Relaxed structures: Fd-3m Si(110) on Pbca ZnAs(010)

2 cells of Si(110) on 1 of ZnAs(010), with [001] along [100]; the film is strained by +4.2% and −1.9% in the plane and −0.9% along its normal. The learned potential PET-MAD placed the film on the substrate, for up to three pairs of terminations. DFT then relaxed up to 6 Å on each side of the interface, with the rest of the substrate held and the rest of the film rigid, and the same atoms of each slab alone.

The interface (28 As, 4 H, 48 Si and 28 Zn atoms), relaxed in r2SCAN+rVV10:
108
Lattice="5.6609 0 0 0 7.5307 0 0 0 60.48" pbc="T T F"
As 2.031 0.744 6.591
As 4.864 3.019 6.59
Zn 3.239 4.708 7.279
Zn 0.407 6.588 7.273
As 0.787 4.324 7.933
As 3.617 6.973 7.933
Zn 5.599 1.324 8.226
Zn 2.772 2.435 8.226
Zn 5.476 4.753 10.158
Zn 2.648 6.544 10.16
As 0.792 0.77 10.466
As 3.623 2.996 10.468
As 2.053 4.53 11.51
As 4.884 6.766 11.51
Zn 3.051 1.005 11.812
Zn 0.22 2.761 11.812
Zn 3.051 4.77 13.747
Zn 0.22 6.526 13.747
As 2.053 0.765 14.05
As 4.884 3.001 14.05
As 0.777 4.53 15.117
As 3.608 6.766 15.117
Zn 5.441 1.005 15.42
Zn 2.61 2.761 15.42
Zn 5.441 4.77 17.355
Zn 2.61 6.526 17.355
As 0.777 0.765 17.657
As 3.608 3.001 17.657
As 2.053 4.53 18.725
As 4.884 6.766 18.725
Zn 3.051 1.005 19.027
Zn 0.22 2.761 19.027
Zn 3.051 4.77 20.962
Zn 0.22 6.526 20.962
As 2.053 0.765 21.264
As 4.884 3.001 21.264
As 0.777 4.53 22.332
As 3.608 6.766 22.332
Zn 5.441 1.005 22.634
Zn 2.61 2.761 22.634
Zn 5.441 4.77 24.569
Zn 2.61 6.526 24.569
As 0.777 0.765 24.872
As 3.608 3.001 24.872
As 2.062 4.541 25.932
As 4.869 6.766 25.922
Zn 3.051 0.983 26.204
Zn 0.232 2.78 26.203
Zn 3.036 4.78 28.199
Zn 0.152 6.607 28.183
As 1.993 0.745 28.377
As 4.919 3.053 28.433
As 0.814 4.599 29.438
As 3.558 6.839 29.573
Zn 2.793 2.658 29.666
Zn 5.374 1.101 29.925
Si 1.179 4.681 31.833
Si 2.451 6.675 31.787
Si 0.997 0.991 31.885
Si 2.503 2.768 31.96
Si 5.303 4.733 33.643
Si 3.89 6.604 33.673
Si 5.33 0.91 33.785
Si 3.959 2.807 33.758
Si 1.099 0.933 35.639
Si 2.502 2.837 35.614
Si 1.062 4.713 35.573
Si 2.497 6.575 35.597
Si 5.33 0.938 37.511
Si 3.909 2.82 37.511
Si 5.33 4.703 37.511
Si 3.909 6.586 37.511
Si 1.079 0.938 39.413
Si 2.499 2.821 39.413
Si 1.079 4.703 39.413
Si 2.499 6.586 39.413
Si 5.33 0.938 41.315
Si 3.909 2.82 41.315
Si 5.33 4.703 41.315
Si 3.909 6.586 41.315
Si 1.079 0.938 43.217
Si 2.499 2.821 43.217
Si 1.079 4.703 43.217
Si 2.499 6.586 43.217
Si 5.33 0.938 45.119
Si 3.909 2.82 45.119
Si 5.33 4.703 45.119
Si 3.909 6.586 45.119
Si 1.079 0.938 47.021
Si 2.499 2.821 47.021
Si 1.079 4.703 47.021
Si 2.499 6.586 47.021
Si 5.328 0.942 48.915
Si 3.911 2.824 48.915
Si 5.328 4.707 48.915
Si 3.911 6.59 48.915
Si 1.084 0.944 50.806
Si 2.492 2.827 50.806
Si 1.084 4.709 50.806
Si 2.492 6.593 50.806
Si 5.306 0.949 52.664
Si 3.93 2.831 52.665
Si 5.306 4.715 52.664
Si 3.93 6.596 52.665
H 0.452 0.951 53.922
H 3.126 2.832 53.925
H 0.452 4.716 53.922
H 3.126 6.597 53.925

The slab of Pbca ZnAs(010) alone (28 As and 28 Zn atoms), relaxed in r2SCAN+rVV10:
56
Lattice="5.6609 0 0 0 7.5307 0 0 0 38.4" pbc="T T F"
As 2.031 0.744 7.594
As 4.864 3.019 7.593
Zn 3.239 4.708 8.281
Zn 0.407 6.588 8.276
As 0.787 4.324 8.936
As 3.617 6.973 8.936
Zn 5.599 1.324 9.229
Zn 2.772 2.435 9.229
Zn 5.476 4.753 11.161
Zn 2.648 6.544 11.163
As 0.792 0.77 11.469
As 3.623 2.996 11.471
As 2.053 4.53 12.513
As 4.884 6.766 12.513
Zn 3.051 1.005 12.815
Zn 0.22 2.761 12.815
Zn 3.051 4.77 14.75
Zn 0.22 6.526 14.75
As 2.053 0.765 15.053
As 4.884 3.001 15.053
As 0.777 4.53 16.12
As 3.608 6.766 16.12
Zn 5.441 1.005 16.423
Zn 2.61 2.761 16.423
Zn 5.441 4.77 18.358
Zn 2.61 6.526 18.358
As 0.777 0.765 18.66
As 3.608 3.001 18.66
As 2.053 4.53 19.728
As 4.884 6.766 19.728
Zn 3.051 1.005 20.03
Zn 0.22 2.761 20.03
Zn 3.051 4.77 21.965
Zn 0.22 6.526 21.965
As 2.053 0.765 22.267
As 4.884 3.001 22.267
As 0.777 4.53 23.335
As 3.608 6.766 23.335
Zn 5.441 1.005 23.637
Zn 2.61 2.761 23.637
Zn 5.441 4.77 25.572
Zn 2.61 6.526 25.572
As 0.777 0.765 25.875
As 3.608 3.001 25.875
As 2.04 4.535 26.916
As 4.871 6.761 26.916
Zn 3.015 0.987 27.237
Zn 0.185 2.778 27.237
Zn 2.777 5.162 29.189
Zn 5.615 6.14 29.189
As 2.054 0.591 29.478
As 4.883 3.173 29.476
Zn 5.323 0.92 30.143
Zn 2.492 2.848 30.14
As 0.814 4.486 30.815
As 3.648 6.808 30.816

The strained slab of Fd-3m Si(110) alone (4 H and 48 Si atoms), relaxed in r2SCAN+rVV10:
52
Lattice="5.6609 0 0 0 7.5307 0 0 0 35.84" pbc="T T F"
Si 0.982 0.937 6.802
Si 0.981 4.702 6.801
Si 2.131 2.82 7.479
Si 2.131 6.585 7.479
Si 5.36 0.936 8.797
Si 3.981 2.819 8.839
Si 5.361 4.702 8.797
Si 3.981 6.584 8.839
Si 1.067 0.936 10.721
Si 2.487 2.818 10.723
Si 1.067 4.701 10.721
Si 2.487 6.584 10.723
Si 5.326 0.936 12.63
Si 3.906 2.818 12.63
Si 5.326 4.701 12.63
Si 3.906 6.583 12.63
Si 1.075 0.935 14.532
Si 2.496 2.818 14.532
Si 1.075 4.701 14.532
Si 2.496 6.584 14.532
Si 5.326 0.936 16.434
Si 3.906 2.818 16.434
Si 5.326 4.701 16.434
Si 3.906 6.583 16.434
Si 1.075 0.935 18.336
Si 2.496 2.818 18.336
Si 1.075 4.701 18.336
Si 2.496 6.584 18.336
Si 5.326 0.936 20.238
Si 3.906 2.818 20.238
Si 5.326 4.701 20.238
Si 3.906 6.583 20.238
Si 1.075 0.935 22.14
Si 2.496 2.818 22.14
Si 1.075 4.701 22.14
Si 2.496 6.584 22.14
Si 5.324 0.94 24.034
Si 3.907 2.822 24.035
Si 5.324 4.705 24.034
Si 3.907 6.588 24.035
Si 1.081 0.942 25.925
Si 2.489 2.825 25.926
Si 1.081 4.707 25.925
Si 2.489 6.591 25.926
Si 5.302 0.947 27.783
Si 3.927 2.829 27.784
Si 5.302 4.713 27.783
Si 3.927 6.594 27.784
H 0.448 0.949 29.041
H 3.122 2.829 29.044
H 0.448 4.714 29.041
H 3.122 6.595 29.044
